Relaxed crystal structures

RbInSb (P-3m1), relaxed in r2SCAN+rVV10:
{"group": "P-3m1", "cell": {"a": 4.647, "c": 14.363}, "sites": [["In", "2c", 0, 0, 0.098], ["Sb", "2d", "1/3", "2/3", 0.1704], ["Rb", "2d", "1/3", "2/3", 0.6684]]}
